Relaxed structures from a DFT study of a Si dangling bond (backed by two N and one O) near the interface of Si4O5N2 on Si(001)

They can include metastable forms and reference structures, such as a clean host or a free molecule. Learned potentials proposed many of the starting structures, and made any amorphous part.

A reaction's end (H9N23O54Si154), relaxed in r2SCAN:
240
Lattice="11.5491 0 0 0 11.5491 0 -0.5436 -0.5228 28.8671" pbc="T T T"
O 10.96 7.286 0.156
O 0.432 11.323 0.297
O 3.341 11.29 0.323
Si 10.338 11.397 0.495
Si 2.227 3.528 0.629
Si 9.332 3.82 0.556
O 5.185 5.989 0.588
Si 4.98 11.207 0.645
Si 4.601 7.497 0.662
Si 5.219 3.252 0.811
Si 9.515 7.423 1.001
Si 2.3 7.56 1.007
Si 1.881 11.324 1.117
Si 9.59 1.769 1.802
O 5.58 8.036 1.848
Si 5.496 5.199 2.034
Si 1.815 5.496 2.004
Si 9.575 9.559 1.951
Si 5.51 1.432 2.13
Si 1.865 1.806 2.218
Si 9.405 5.49 2.22
Si 5.553 9.625 2.303
Si 1.841 9.395 2.371
Si 7.608 1.706 3.254
Si 11.38 1.843 3.401
Si 11.428 5.537 3.418
Si 7.414 5.585 3.408
Si 7.64 9.632 3.388
Si 3.666 5.536 3.494
Si 11.359 9.438 3.505
Si 3.719 1.707 3.622
Si 3.702 9.539 3.743
Si 7.516 3.634 4.728
Si 7.515 7.59 4.699
Si 7.6 -0.08 4.809
Si 11.37 7.481 4.802
Si 11.38 11.434 4.772
Si 3.712 3.669 4.909
Si 11.397 3.686 4.852
Si 3.708 7.487 4.87
Si 3.652 11.432 5.042
Si 9.422 7.519 6.13
Si 1.759 3.672 6.232
Si 5.658 3.664 6.206
Si 9.431 3.69 6.156
Si 1.745 7.52 6.182
Si 5.652 7.543 6.176
Si 1.679 11.427 6.247
Si 5.669 11.419 6.209
Si 9.492 11.435 6.184
Si 5.657 5.618 7.546
Si 9.429 5.62 7.535
Si 1.715 9.467 7.526
Si 5.622 9.475 7.536
Si 9.453 9.471 7.5
Si 1.731 1.773 7.608
Si 5.632 1.76 7.583
Si 9.464 1.785 7.564
Si 1.751 5.618 7.574
Si 3.686 1.753 8.914
Si 7.541 1.759 8.932
Si 3.705 5.632 8.91
Si 7.541 5.629 8.943
Si 11.361 5.628 8.924
Si 3.655 9.496 8.859
Si 7.54 9.491 8.893
Si 11.363 9.484 8.896
Si 11.371 1.778 8.954
Si 3.662 7.6 10.244
Si -0.174 -0.161 10.307
Si 3.662 -0.167 10.274
Si 7.521 -0.159 10.305
Si -0.173 3.695 10.293
Si 3.686 3.678 10.255
Si 7.522 3.681 10.268
Si -0.172 7.589 10.267
Si 7.529 7.589 10.265
Si 9.434 3.649 11.612
Si 1.773 3.665 11.634
Si 5.598 3.691 11.623
Si 1.751 7.572 11.647
Si 9.456 7.625 11.613
Si 5.583 7.67 11.6
Si 1.766 -0.163 11.68
Si 5.565 -0.151 11.654
Si 9.448 -0.147 11.669
Si 9.457 5.633 12.816
Si 5.527 5.705 12.837
Si 5.56 1.767 13.013
Si 9.432 1.763 13.049
Si 1.751 5.601 12.954
Si 1.749 1.762 13.057
Si 1.803 9.475 13.077
Si 5.614 9.535 13.102
Si 9.442 9.511 13.067
Si 7.501 5.785 14.035
Si -0.24 5.477 14.212
Si 3.688 5.685 14.306
Si -0.192 1.716 14.424
Si 7.471 1.735 14.385
Si 3.675 1.823 14.441
Si -0.16 9.454 14.391
Si 3.715 9.479 14.524
Si 7.55 9.64 14.51
Si 7.3 3.874 15.286
Si -0.153 7.397 15.507
Si 7.507 7.561 15.581
Si -0.173 -0.213 15.822
Si 3.754 -0.088 15.828
Si 11.236 3.646 15.767
Si 3.59 3.823 15.75
Si 3.726 7.494 15.865
Si 7.614 -0.006 16.063
Si 9.04 3.881 16.744
Si 5.601 4.459 16.811
Si 9.463 7.11 16.765
Si 1.66 6.918 16.895
Si 1.769 0.198 17.036
H 1.754 1.696 17.028
Si 1.622 4.42 16.974
Si 5.766 6.815 16.955
Si 5.587 -0.032 17.351
N 9.275 5.452 17.406
Si 9.675 -0.014 17.476
O 8.292 2.774 17.777
O 1.358 7.864 18.216
O 6.038 3.964 18.35
O 5.332 10.136 18.264
N 9.731 7.668 18.408
O 10.235 1.145 18.53
N 5.662 1.333 18.466
O 1.717 3.764 18.463
O 6.282 7.004 18.513
O 9.445 10.272 18.476
Si 6.893 2.603 18.617
Si 9.686 6.038 18.937
Si 1.848 -0.018 19.38
O 11.12 5.487 19.449
Si 9.361 8.97 19.427
O 3.395 8.695 19.577
Si 4.403 9.973 19.611
N 3.545 -0.073 19.728
Si 1.787 8.408 19.671
Si 4.492 1.391 19.816
N 1.035 1.512 19.946
Si 1.901 3.077 19.914
Si 7.137 7.101 19.889
Si 10.861 1.346 20.034
N 7.775 8.714 20.042
N 1.157 10.018 20.032
O 7.412 2.365 20.125
N 8.48 5.954 20.125
N 3.509 2.698 20.272
O 1.354 7.136 20.671
Si 0.453 5.73 20.793
O 10.355 9.046 20.763
O 7.428 -0.232 20.873
O 10.584 0.018 20.912
O 10.14 2.527 20.891
O 1.379 4.35 20.93
H 6.144 6.845 20.939
O 5.376 9.697 20.876
Si 6.98 9.782 21.114
Si -0.117 10.218 21.171
Si 6.972 1.282 21.28
N 5.29 1.421 21.384
H 4.893 4.52 21.733
Si 9.037 5.668 21.721
N 10.77 5.877 22.018
Si 3.958 2.285 22.147
H 3.315 4.611 22.119
O 8.638 4.185 22.23
H 2.526 1.922 22.343
Si 9.253 2.692 22.262
N 4.195 4.159 22.381
O 7.969 1.714 22.484
O 8.141 6.729 22.55
O 7.323 9.294 22.639
O 0.543 10.389 22.653
H 4.438 4.448 23.329
Si 7.27 7.829 23.328
O 5.689 7.397 23.368
O 10.195 2.443 23.547
Si 11.001 6.156 23.705
O 4.326 1.983 23.776
H 0.978 4.466 23.879
O 10.893 7.736 24.073
Si 1.076 10.918 24.121
O 2.59 -0.028 24.226
N 0.895 5.4 24.274
O 3.296 8.081 24.32
H 7.23 4.231 24.441
O 9.685 5.533 24.442
O 0.121 0.572 24.625
Si 4.764 7.493 24.695
Si 3.706 0.988 24.887
Si 10.527 1.664 24.924
N 7.879 7.734 24.927
N 0.953 9.507 25.099
N 7.16 4.933 25.163
O 4.652 5.98 25.336
Si 8.432 6.076 25.315
Si 10.985 8.763 25.337
O 9.85 9.907 25.42
O 4.915 0.097 25.49
Si 2.253 8.497 25.515
O 9.254 0.906 25.583
N 5.432 8.572 25.846
Si 1.387 5.516 25.936
O 11.02 2.801 25.955
N 7.327 10.521 26.04
O 3.098 1.884 26.117
O 1.842 7.052 26.136
Si 7.111 8.806 26.054
Si 5.784 5.11 26.166
Si 8.953 11.001 26.233
O 2.512 4.419 26.345
Si 5.975 -0.143 26.691
O 10.948 7.917 26.714
O 3.009 9.341 26.656
N 5.137 3.643 26.78
N 8.928 6.148 26.936
Si 3.438 3.233 26.98
N 0.058 5.246 27.008
Si 4.498 9.059 27.192
O 6.511 1.261 27.301
Si -0.362 3.608 27.34
O 6.34 6.016 27.403
Si 10.517 6.512 27.418
O 7.507 8.355 27.569
O 9.279 11.008 27.825
Si 6.11 2.72 27.922
Si 7.677 6.766 27.949
N 5.164 10.472 27.926
O 0.751 2.8 28.175
O 4.4 7.833 28.22
O 9.927 3.595 28.319
O 7.47 3.415 28.455
H 1.264 7.286 28.507
N 3.22 2.959 28.704

A reaction's end (H9N23O54Si154), relaxed in r2SCAN:
240
Lattice="11.5491 0 0 0 11.5491 0 -0.5436 -0.5228 28.8671" pbc="T T T"
O 10.932 7.301 0.161
O 3.319 11.332 0.326
O 0.411 11.357 0.295
Si 10.317 11.426 0.495
Si 2.205 3.563 0.646
Si 9.313 3.848 0.56
O 5.158 6.031 0.586
Si 4.961 11.264 0.632
Si 4.582 7.542 0.655
Si 5.203 3.288 0.82
Si 9.489 7.454 1.006
Si 2.282 7.593 1.011
Si 1.86 11.357 1.118
Si 9.574 1.796 1.804
O 5.567 8.076 1.839
Si 5.482 5.241 2.029
Si 1.804 5.529 2.015
Si 9.566 9.588 1.956
Si 5.498 1.467 2.135
Si 1.849 1.834 2.226
Si 9.394 5.519 2.222
Si 5.548 9.668 2.285
Si 1.83 9.428 2.373
Si 7.597 1.727 3.257
Si 11.364 1.865 3.405
Si 7.403 5.608 3.407
Si 11.416 5.562 3.422
Si 7.631 9.656 3.385
Si 3.66 5.565 3.497
Si 11.351 9.461 3.508
Si 3.707 1.731 3.626
Si 3.7 9.57 3.733
Si 7.508 3.655 4.727
Si 7.51 7.612 4.697
Si 7.595 -0.061 4.811
Si 11.366 7.503 4.805
Si 11.374 11.454 4.775
Si 3.71 3.692 4.908
Si 11.389 3.707 4.853
Si 3.709 7.517 4.866
Si 3.652 11.452 5.043
Si 9.418 7.535 6.128
Si 1.678 -0.11 6.243
Si 9.488 -0.101 6.184
Si 1.757 3.688 6.228
Si 5.655 3.677 6.207
Si 9.425 3.705 6.155
Si 1.746 7.538 6.178
Si 5.651 7.559 6.176
Si 5.669 11.431 6.212
Si 5.659 5.63 7.544
Si 9.429 5.633 7.533
Si 1.719 9.48 7.524
Si 5.628 9.486 7.542
Si 9.455 9.483 7.5
Si 1.736 1.785 7.6
Si 5.637 1.771 7.584
Si 9.465 1.798 7.561
Si 1.755 5.633 7.569
Si 3.689 1.758 8.909
Si 7.547 1.764 8.933
Si 11.378 1.784 8.943
Si 3.707 5.637 8.907
Si 7.544 5.634 8.941
Si 11.365 5.636 8.916
Si 3.658 9.501 8.86
Si 7.549 9.495 8.9
Si 11.369 9.491 8.892
Si 3.67 7.602 10.242
Si -0.162 -0.154 10.297
Si 3.669 -0.162 10.272
Si 7.535 -0.154 10.309
Si -0.161 3.697 10.28
Si 3.692 3.68 10.25
Si 7.533 3.686 10.267
Si -0.162 7.593 10.26
Si 7.543 7.588 10.27
Si 5.574 -0.152 11.649
Si 9.453 3.642 11.601
Si 1.779 3.662 11.628
Si 5.606 3.688 11.616
Si 1.757 7.566 11.644
Si 9.476 7.613 11.615
Si 5.592 7.667 11.597
Si 1.772 -0.163 11.675
Si 9.47 -0.147 11.667
Si 9.505 5.613 12.816
Si 5.546 5.699 12.83
Si 5.571 1.764 13.008
Si 9.454 1.764 13.046
Si 1.766 5.593 12.951
Si 1.752 1.759 13.054
Si 1.81 9.471 13.067
Si 5.623 9.532 13.095
Si 9.463 9.505 13.057
Si 7.538 5.767 14.001
Si -0.202 5.444 14.241
Si 3.705 5.679 14.296
Si -0.179 1.709 14.44
Si 7.489 1.73 14.372
Si 3.681 1.819 14.43
Si -0.144 9.425 14.391
Si 3.719 9.47 14.511
Si 7.569 9.639 14.489
Si 7.342 3.867 15.269
Si -0.119 7.369 15.522
Si 7.556 7.549 15.524
Si 3.623 3.816 15.739
Si -0.19 -0.24 15.813
Si 3.737 -0.095 15.81
Si -0.254 3.619 15.828
Si 3.741 7.485 15.853
Si 7.622 -0.011 16.049
Si 9.076 3.868 16.738
Si 5.637 4.459 16.784
Si 9.486 7.094 16.765
Si 5.809 6.817 16.876
Si 1.695 6.888 16.918
Si 1.747 0.178 17.019
H 1.729 1.677 17.03
Si 1.713 4.379 17.058
Si 5.579 -0.035 17.308
N 9.295 5.438 17.402
Si 9.667 -0.049 17.484
O 8.313 2.764 17.765
O 1.383 7.853 18.222
O 5.362 10.123 18.216
O 6.06 3.966 18.328
N 5.648 1.357 18.419
O 6.41 7.084 18.374
N 9.766 7.647 18.406
O 10.241 1.11 18.532
O 1.988 3.717 18.545
O 9.421 10.24 18.48
Si 6.91 2.606 18.595
Si 9.707 6.017 18.938
Si 1.841 -0.045 19.355
O 11.142 5.459 19.448
Si 9.355 8.929 19.433
N 3.556 -0.093 19.613
O 3.42 8.669 19.577
Si 4.427 9.954 19.558
Si 1.804 8.384 19.683
Si 4.541 1.332 19.785
Si 7.113 7.007 19.837
N 1.043 1.495 19.945
Si 10.865 1.328 20.033
Si 1.923 3.044 20.024
N 1.181 9.997 20.049
O 7.421 2.302 20.092
N 8.497 5.922 20.116
N 7.782 8.62 20.053
H 4.898 6.835 20.521
N 3.484 2.532 20.569
O 1.364 7.108 20.677
O 7.558 -0.321 20.807
Si 0.444 5.709 20.811
N 5.817 6.515 20.784
O 10.362 9.033 20.762
O 5.399 9.725 20.828
O 10.605 0.004 20.917
O 10.148 2.514 20.884
O 1.325 4.303 20.967
Si 7.006 9.726 21.08
Si 7.057 1.173 21.222
Si -0.109 10.198 21.178
N 5.375 1.168 21.334
Si 9.013 5.655 21.724
H 5.832 6.212 21.737
N 10.749 5.88 22.025
H 2.907 0.53 22.086
Si 3.889 1.617 22.071
O 8.624 4.165 22.226
Si 9.254 2.681 22.253
H 3.711 4.931 22.346
O 8.005 1.652 22.443
O 8.082 6.701 22.552
O 7.31 9.29 22.627
O 0.544 10.37 22.667
H 3.853 5.001 23.073
Si 7.249 7.838 23.338
O 5.663 7.438 23.421
O 10.181 2.459 23.55
O 3.967 2.045 23.645
H 1.283 4.767 23.721
Si 10.963 6.175 23.714
O 10.801 7.761 24.062
Si 1.017 10.897 24.155
N 0.865 5.478 24.306
O 2.526 -0.064 24.366
H 7.096 4.37 24.363
O 3.243 8.108 24.351
O 9.651 5.548 24.458
O 0.066 0.567 24.613
Si 4.717 7.532 24.726
Si 3.594 1.042 24.913
Si 10.499 1.684 24.928
N 7.859 7.766 24.936
N 0.887 9.495 25.126
N 7.112 4.974 25.173
Si 8.395 6.098 25.327
Si 10.912 8.767 25.338
O 4.926 0.273 25.424
O 4.601 6.045 25.404
O 9.801 9.933 25.427
O 9.221 0.94 25.592
Si 2.204 8.518 25.553
N 5.394 8.638 25.846
O 11.018 2.8 25.963
Si 1.358 5.561 25.961
N 7.287 10.568 26.03
O 3.044 1.958 26.129
Si 7.077 8.847 26.052
Si 5.742 5.158 26.182
O 1.821 7.088 26.22
Si 8.915 11.036 26.238
O 2.486 4.477 26.383
Si 5.945 -0.068 26.657
O 10.888 7.923 26.713
O 2.967 9.397 26.664
N 5.107 3.683 26.794
Si 3.412 3.295 27.008
N 0.015 5.265 27.004
N 8.881 6.162 26.951
Si 4.46 9.123 27.188
O 6.506 1.313 27.297
Si -0.384 3.624 27.338
O 6.306 6.049 27.428
Si 10.472 6.521 27.425
O 7.475 8.394 27.567
O 9.245 11.032 27.829
Si 6.089 2.763 27.928
N 5.113 10.558 27.89
Si 7.642 6.806 27.958
O 0.733 2.838 28.191
O 4.381 7.905 28.23
O 9.896 3.597 28.306
O 7.439 3.462 28.478
H 1.224 7.316 28.521
N 3.199 2.994 28.723

A reaction's end (H9N23O54Si154), relaxed in r2SCAN:
240
Lattice="11.5491 0 0 0 11.5491 0 -0.5436 -0.5228 28.8671" pbc="T T T"
O 10.935 7.29 0.173
O 0.407 11.345 0.297
O 3.316 11.32 0.325
Si 10.313 11.416 0.499
Si 2.205 3.545 0.646
Si 9.316 3.836 0.569
O 5.152 6.016 0.591
Si 4.958 11.249 0.634
Si 4.578 7.527 0.66
Si 5.205 3.27 0.829
Si 9.491 7.444 1.014
Si 2.279 7.581 1.016
Si 1.856 11.345 1.119
Si 9.572 1.784 1.812
O 5.563 8.063 1.844
Si 5.477 5.226 2.035
Si 1.799 5.515 2.014
Si 9.561 9.579 1.96
Si 5.494 1.45 2.144
Si 1.844 1.821 2.23
Si 9.388 5.508 2.228
Si 5.543 9.655 2.289
Si 1.824 9.417 2.377
Si 7.593 1.717 3.264
Si 11.361 1.855 3.411
Si 7.396 5.599 3.412
Si 11.412 5.552 3.426
Si 7.624 9.648 3.389
Si 3.653 5.553 3.501
Si 11.345 9.453 3.513
Si 3.7 1.72 3.631
Si 3.694 9.561 3.738
Si 7.5 3.646 4.733
Si 7.501 7.604 4.701
Si 7.587 -0.07 4.817
Si 11.359 7.494 4.808
Si 11.367 11.445 4.782
Si 3.701 3.682 4.914
Si 11.382 3.699 4.858
Si 3.7 7.507 4.869
Si 3.643 11.443 5.05
Si 9.409 7.529 6.132
Si 9.48 -0.108 6.191
Si 1.748 3.681 6.235
Si 5.646 3.67 6.212
Si 9.417 3.699 6.16
Si 1.737 7.532 6.183
Si 5.641 7.552 6.181
Si 5.66 11.424 6.218
Si 1.669 11.434 6.251
Si 9.418 5.628 7.537
Si 1.709 9.473 7.53
Si 5.617 9.479 7.547
Si 9.444 9.476 7.505
Si 1.724 1.78 7.609
Si 5.626 1.766 7.589
Si 9.454 1.792 7.567
Si 1.744 5.628 7.574
Si 5.646 5.624 7.55
Si 3.679 1.755 8.916
Si 7.535 1.761 8.939
Si 3.694 5.632 8.914
Si 7.531 5.631 8.946
Si 11.353 5.633 8.921
Si 3.648 9.498 8.866
Si 7.537 9.49 8.904
Si 11.357 9.485 8.896
Si 11.364 1.78 8.953
Si 3.657 7.599 10.248
Si -0.177 -0.161 10.304
Si 3.658 -0.164 10.278
Si 7.522 -0.158 10.314
Si -0.179 3.698 10.287
Si 3.676 3.676 10.259
Si 7.518 3.683 10.273
Si -0.176 7.59 10.265
Si 7.528 7.584 10.275
Si 9.435 3.647 11.611
Si 1.76 3.656 11.636
Si 5.591 3.691 11.623
Si 1.744 7.564 11.648
Si 9.461 7.611 11.62
Si 5.578 7.667 11.603
Si 1.76 -0.167 11.679
Si 5.562 -0.151 11.657
Si 9.454 -0.152 11.674
Si 9.482 5.619 12.831
Si 5.531 5.702 12.84
Si 5.556 1.769 13.014
Si 9.441 1.764 13.048
Si 1.752 5.59 12.954
Si 1.724 1.75 13.063
Si 1.798 9.469 13.071
Si 5.606 9.533 13.102
Si 9.442 9.499 13.066
Si 7.515 5.788 14.024
Si -0.214 5.44 14.242
Si 3.688 5.68 14.302
Si 7.48 1.744 14.371
Si 3.658 1.82 14.425
Si -0.158 9.424 14.388
Si -0.207 1.69 14.46
Si 3.704 9.467 14.52
Si 7.546 9.636 14.502
Si 7.352 3.88 15.278
Si -0.137 7.371 15.511
Si 7.517 7.559 15.572
Si 3.61 3.812 15.738
Si -0.238 -0.268 15.841
Si 3.705 -0.089 15.806
Si -0.258 3.616 15.829
Si 3.726 7.481 15.866
Si 7.602 0.002 16.038
Si 9.091 3.898 16.747
Si 5.631 4.443 16.774
Si 9.474 7.123 16.763
Si 5.777 6.795 16.931
Si 1.671 6.894 16.917
Si 1.71 0.184 17.012
H 1.688 1.683 17.01
Si 1.705 4.386 17.059
Si 5.561 -0.005 17.28
N 9.341 5.465 17.405
Si 9.602 -0.086 17.524
O 8.33 2.781 17.762
O 1.356 7.861 18.222
O 5.355 10.154 18.195
O 6.061 3.955 18.32
N 5.641 1.375 18.4
N 9.784 7.705 18.381
O 10.224 1.073 18.546
O 1.995 3.728 18.547
O 6.279 6.974 18.476
O 9.233 10.247 18.544
Si 6.924 2.602 18.58
Si 9.797 6.073 18.926
Si 1.806 -0.009 19.345
O -0.295 5.536 19.412
O 3.378 8.757 19.519
Si 9.243 8.893 19.463
Si 4.398 10.03 19.515
N 3.527 -0.033 19.578
Si 1.769 8.432 19.666
Si 4.536 1.373 19.768
N 1.025 1.524 19.946
Si 10.848 1.342 20.039
Si 1.921 3.068 20.031
Si 6.999 6.793 19.951
N 1.133 10.031 20.043
O 7.449 2.256 20.063
N 8.656 5.978 20.122
H 4.565 6.853 20.142
N 7.675 8.502 20.107
H 6.469 5.486 20.434
N 3.482 2.558 20.577
O 1.4 7.163 20.698
O 7.554 -0.361 20.833
Si 0.488 5.75 20.818
O 10.288 9.059 20.77
O 5.344 9.826 20.816
O 10.585 0.036 20.95
O 10.145 2.542 20.877
N 5.151 7.145 20.916
O 1.359 4.337 20.978
Si 6.956 9.696 21.079
Si 7.066 1.15 21.209
Si -0.161 10.208 21.18
N 5.381 1.191 21.308
H 4.742 7.986 21.304
H 5.113 6.426 21.624
Si 9.065 5.661 21.717
N 10.796 5.883 22.04
H 2.921 0.526 22.069
Si 3.898 1.619 22.061
Si 9.252 2.69 22.25
O 8.642 4.18 22.235
O 8.005 1.654 22.427
O 8.051 6.688 22.507
O 7.21 9.263 22.641
O 0.513 10.357 22.669
Si 7.244 7.804 23.343
O 10.179 2.447 23.546
O 5.667 7.361 23.453
O 3.975 2.037 23.639
Si 10.989 6.163 23.727
H 1.223 4.675 23.775
O 10.826 7.745 24.087
Si 1.01 10.891 24.149
O 2.523 -0.068 24.348
N 0.886 5.458 24.321
H 7.085 4.384 24.353
O 9.655 5.543 24.443
O 3.256 8.083 24.355
O 0.068 0.564 24.62
Si 4.72 7.494 24.755
Si 3.595 1.031 24.905
Si 10.495 1.677 24.927
N 7.874 7.751 24.931
N 0.897 9.492 25.128
N 7.12 4.96 25.183
Si 8.407 6.082 25.329
O 4.922 0.256 25.424
O 4.596 6.015 25.437
Si 10.925 8.76 25.355
O 9.809 9.922 25.437
O 9.219 0.929 25.592
Si 2.212 8.509 25.551
N 5.404 8.613 25.853
O 11.006 2.799 25.964
Si 1.369 5.548 25.977
Si 7.088 8.831 26.049
N 7.289 10.552 26.027
O 3.046 1.949 26.121
Si 5.753 5.135 26.199
O 1.822 7.082 26.219
Si 8.916 11.026 26.241
O 2.493 4.465 26.405
Si 5.945 -0.085 26.656
O 10.899 7.922 26.734
O 2.98 9.385 26.659
N 5.115 3.66 26.805
Si 3.418 3.276 27.015
N 0.024 5.256 27.018
N 8.895 6.149 26.952
Si 4.47 9.105 27.194
O 6.508 1.292 27.299
Si -0.382 3.614 27.344
O 6.319 6.027 27.443
Si 10.482 6.514 27.436
O 7.488 8.378 27.562
O 9.239 11.026 27.834
Si 6.095 2.74 27.938
N 5.117 10.541 27.893
Si 7.654 6.792 27.962
O 0.738 2.82 28.186
O 4.382 7.886 28.231
O 9.906 3.59 28.322
O 7.448 3.439 28.479
H 1.226 7.308 28.525
N 3.203 2.969 28.728

A reaction's end (H9N23O54Si154), relaxed in r2SCAN:
240
Lattice="11.5491 0 0 0 11.5491 0 -0.5436 -0.5228 28.8671" pbc="T T T"
O 10.926 7.294 0.169
O 3.313 11.325 0.329
O 0.405 11.35 0.299
Si 10.311 11.42 0.5
Si 9.306 3.842 0.564
O 5.152 6.024 0.591
Si 4.955 11.256 0.635
Si 2.198 3.557 0.652
Si 4.576 7.535 0.66
Si 5.195 3.281 0.825
Si 9.483 7.448 1.012
Si 2.277 7.586 1.015
Si 1.853 11.351 1.122
Si 9.568 1.79 1.809
O 5.562 8.069 1.844
Si 5.476 5.233 2.034
Si 1.797 5.523 2.02
Si 9.56 9.582 1.96
Si 5.491 1.46 2.139
Si 1.843 1.827 2.232
Si 9.388 5.512 2.226
Si 5.542 9.661 2.289
Si 1.824 9.421 2.377
Si 7.591 1.72 3.262
Si 11.358 1.858 3.41
Si 7.397 5.601 3.411
Si 11.41 5.556 3.427
Si 7.625 9.65 3.389
Si 3.654 5.558 3.502
Si 11.345 9.454 3.513
Si 3.701 1.724 3.631
Si 3.695 9.564 3.737
Si 7.502 3.648 4.732
Si 7.504 7.606 4.7
Si 7.588 -0.067 4.815
Si 11.36 7.496 4.809
Si 11.368 11.447 4.78
Si 3.704 3.686 4.913
Si 11.384 3.701 4.858
Si 3.703 7.51 4.87
Si 3.647 11.445 5.048
Si 9.412 7.529 6.133
Si 9.482 -0.108 6.189
Si 1.751 3.682 6.232
Si 5.649 3.671 6.212
Si 9.419 3.699 6.159
Si 1.74 7.531 6.182
Si 5.646 7.553 6.18
Si 1.673 11.433 6.248
Si 5.663 11.424 6.217
Si 5.653 5.624 7.549
Si 9.424 5.627 7.537
Si 1.714 9.473 7.528
Si 5.623 9.479 7.546
Si 9.449 9.476 7.504
Si 1.731 1.778 7.604
Si 5.631 1.765 7.588
Si 9.46 1.791 7.565
Si 1.75 5.627 7.573
Si 3.684 1.752 8.914
Si 7.542 1.758 8.937
Si 11.373 1.778 8.947
Si 3.702 5.631 8.911
Si 7.538 5.628 8.945
Si 11.36 5.63 8.92
Si 3.653 9.495 8.864
Si 7.543 9.489 8.904
Si 11.363 9.484 8.896
Si 3.664 7.596 10.247
Si -0.167 -0.16 10.3
Si 3.663 -0.168 10.276
Si 7.53 -0.16 10.313
Si -0.166 3.691 10.283
Si 3.687 3.674 10.254
Si 7.527 3.679 10.271
Si -0.167 7.587 10.264
Si 7.537 7.582 10.274
Si 9.448 3.636 11.604
Si 1.774 3.656 11.632
Si 5.6 3.681 11.62
Si 1.752 7.56 11.648
Si 9.471 7.607 11.62
Si 5.587 7.66 11.601
Si 1.767 -0.169 11.679
Si 5.569 -0.158 11.653
Si 9.465 -0.152 11.671
Si 9.501 5.606 12.82
Si 5.541 5.692 12.834
Si 5.566 1.758 13.013
Si 1.761 5.587 12.956
Si 1.747 1.753 13.058
Si 9.448 1.758 13.05
Si 1.805 9.465 13.071
Si 5.618 9.526 13.1
Si 9.459 9.499 13.061
Si 7.534 5.759 14.004
Si -0.207 5.438 14.245
Si 3.699 5.673 14.3
Si -0.184 1.704 14.443
Si 7.484 1.723 14.376
Si 3.676 1.813 14.434
Si -0.149 9.419 14.395
Si 3.714 9.465 14.516
Si 7.564 9.634 14.492
Si 7.338 3.86 15.274
Si -0.124 7.364 15.526
Si 7.554 7.543 15.523
Si 3.616 3.81 15.742
Si -0.194 -0.244 15.816
Si 3.732 -0.101 15.815
Si -0.26 3.613 15.834
Si 3.737 7.479 15.857
Si 7.617 -0.017 16.054
Si 9.071 3.862 16.745
Si 5.63 4.452 16.785
Si 9.482 7.089 16.768
Si 5.808 6.809 16.873
Si 1.69 6.883 16.923
Si 1.741 0.174 17.023
H 1.724 1.673 17.034
Si 1.707 4.374 17.063
Si 5.575 -0.04 17.313
N 9.291 5.432 17.407
Si 9.664 -0.052 17.487
O 8.306 2.761 17.774
O 1.378 7.848 18.227
O 5.357 10.116 18.22
O 6.05 3.961 18.331
N 5.644 1.35 18.426
O 6.421 7.069 18.368
N 9.762 7.643 18.409
O 10.236 1.107 18.535
O 9.421 10.236 18.483
Si 6.902 2.603 18.602
O 1.983 3.714 18.552
Si 9.702 6.014 18.942
Si 1.835 -0.049 19.359
Si 9.353 8.926 19.436
O 11.136 5.454 19.454
N 3.55 -0.099 19.615
O 3.415 8.664 19.581
Si 4.422 9.949 19.563
Si 1.798 8.379 19.687
Si 4.535 1.325 19.792
Si 7.109 7.011 19.838
Si 10.86 1.323 20.038
N 1.037 1.491 19.95
Si 1.918 3.04 20.031
O 7.406 2.307 20.103
N 8.49 5.921 20.119
N 7.779 8.621 20.054
N 1.175 9.992 20.053
H 4.884 6.821 20.432
N 3.477 2.524 20.574
O 1.358 7.104 20.681
O 7.554 -0.321 20.811
Si 0.439 5.705 20.818
N 5.793 6.54 20.767
O 10.357 9.027 20.766
O 5.394 9.726 20.832
O 10.6 -0.001 20.921
O 10.14 2.507 20.889
O 1.319 4.298 20.975
Si 7.001 9.725 21.082
Si 7.048 1.171 21.23
Si -0.114 10.192 21.182
N 5.366 1.157 21.341
Si 9.005 5.652 21.727
H 5.762 6.344 21.748
N 10.741 5.877 22.03
H 2.899 0.52 22.089
Si 3.88 1.609 22.076
O 8.619 4.162 22.228
Si 9.247 2.677 22.258
H 5.625 4.204 22.257
O 7.997 1.649 22.45
O 8.068 6.698 22.549
O 7.306 9.288 22.631
O 0.537 10.363 22.672
H 5.277 4.182 22.914
Si 7.247 7.837 23.344
O 5.66 7.433 23.424
O 10.175 2.456 23.555
O 3.946 2.038 23.651
Si 10.957 6.169 23.718
H 1.216 4.699 23.752
O 10.801 7.754 24.072
Si 1.009 10.891 24.159
N 0.859 5.468 24.306
O 2.519 -0.074 24.374
H 7.08 4.389 24.355
O 3.239 8.102 24.354
O 9.642 5.545 24.459
O 0.059 0.562 24.615
Si 4.711 7.522 24.729
Si 3.584 1.034 24.92
Si 10.493 1.679 24.932
N 7.856 7.763 24.941
N 0.881 9.49 25.131
N 7.111 4.965 25.184
Si 8.39 6.093 25.334
Si 10.907 8.761 25.346
O 4.919 0.268 25.428
O 4.598 6.034 25.402
O 9.796 9.927 25.433
O 9.216 0.935 25.598
Si 2.199 8.511 25.554
N 5.388 8.629 25.85
O 11.016 2.795 25.966
Si 1.35 5.552 25.963
N 7.281 10.562 26.034
O 3.036 1.95 26.137
Si 7.071 8.841 26.057
Si 5.737 5.152 26.187
O 1.811 7.08 26.215
Si 8.909 11.03 26.243
O 2.477 4.468 26.387
Si 5.938 -0.074 26.661
O 10.882 7.919 26.722
O 2.961 9.386 26.668
N 5.099 3.676 26.799
Si 3.404 3.288 27.014
N 0.009 5.259 27.01
N 8.876 6.158 26.957
Si 4.455 9.114 27.192
O 6.499 1.306 27.302
Si -0.391 3.618 27.343
O 6.3 6.043 27.434
Si 10.467 6.515 27.432
O 7.468 8.388 27.572
O 9.238 11.026 27.835
Si 6.081 2.756 27.933
N 5.106 10.551 27.893
Si 7.635 6.8 27.964
O 0.723 2.831 28.199
O 4.376 7.897 28.234
O 9.886 3.588 28.305
O 7.43 3.455 28.485
H 1.22 7.308 28.524
N 3.191 2.988 28.729
